Orthorhombic BaSrCuAs2 from first principles

This crystal was modelled from BaSrZnAs2 (Cmc21; itself a constructed crystal) by replacing Zn by Cu.

Method
The geometry is from PBEsol (our DFT code, 420 eV cutoff) under symmetry constraints. Values from the hybrid HSE06 (our DFT code), the hybrid HSE12s+SOC (our DFT code) and the machine-learned potential PET-OMat-S follow a separate relaxation.

Computing times, on virtual CPUs of a shared AMD EPYC server
Method | k-points | One run
PBEsol (our DFT code) | 7×4×7 | 1.9 min on 1 CPU
r2SCAN (our DFT code) | 7×4×7 | 1.9 min on 1 CPU
HSE06 (our DFT code) | 7×4×7 | 72 s on 12 CPUs
HSE12s+SOC (our DFT code) | 7×4×7 | 10 min on 16 CPUs
PET-OMat-S | n/a | under 1 s on 1 CPU
One run is the wall time to compute the 10-atom cell from scratch, at fixed geometry with those k-points, plus any analysis of its bands, orbitals and charges, which differs between methods.

HSE06 tends to make a metal's bands too wide and its moments too large, so a GGA is often nearer to measurement. HSE12s+SOC tends to make a metal's bands too wide and its moments too large, so a GGA is often nearer to measurement. HSE12s is a refit of the screened hybrid HSE06, with more exact exchange of half the range. The density of states is a broadened average over interpolated bands, and can be 20% or more from the value at the Fermi level itself. A review of the runs doubts the highest phonon at Γ, volume per atom, bulk modulus, shear modulus and density of states from r2SCAN (our DFT code), HSE06 (our DFT code), HSE12s+SOC (our DFT code) and PET-OMat-S, as this method may have relaxed the cell to another structure than the given one.

Properties
Property | PBEsol | HSE06 | HSE12s+SOC | PET-OMat-S
Formation energy (eV/atom) | −0.801 | −0.887 | n/a | −0.790
Volume per atom (Å³) | 26.99 | 29.14 | 29.17 | 29.65
Bulk modulus (GPa) | 46 | n/a | n/a | 34
Density of states at E_F (states/eV per atom) | 0.61 | 0.51 | 0.55 | n/a
Shear modulus (GPa) | 22 | n/a | n/a | 17
Debye temperature from elasticity (K) | 225 | n/a | n/a | 198
Highest phonon at Γ (cm⁻¹) | 201 | 215 | n/a | 207

It has no band gap in PBEsol. It has none in HSE06 or HSE12s+SOC either. OFR2 in the program VASP has no result, as it failed a test of convergence.

Stability
At 0 K, PBEsol finds no imaginary vibration at the zone centre.

Structure
The crystal is orthorhombic (Cmc21). Its primitive cell in fractional coordinates:
a, b, c = 4.33, 7.543, 8.544 Å; α, β, γ = 90°, 75.32°, 90°
Cu 0.4123 0.6681 0.1755
Cu 0.5877 0.1681 0.8245
As 0.1504 0.1011 0.6992
As 0.8496 0.6011 0.3008
As 0.4414 0.0099 0.1171
As 0.5586 0.5099 0.8829
Sr 0.0303 0.8043 0.9393
Sr 0.9697 0.3043 0.0607
Ba 0.213 0.4936 0.574
Ba 0.787 0.9936 0.426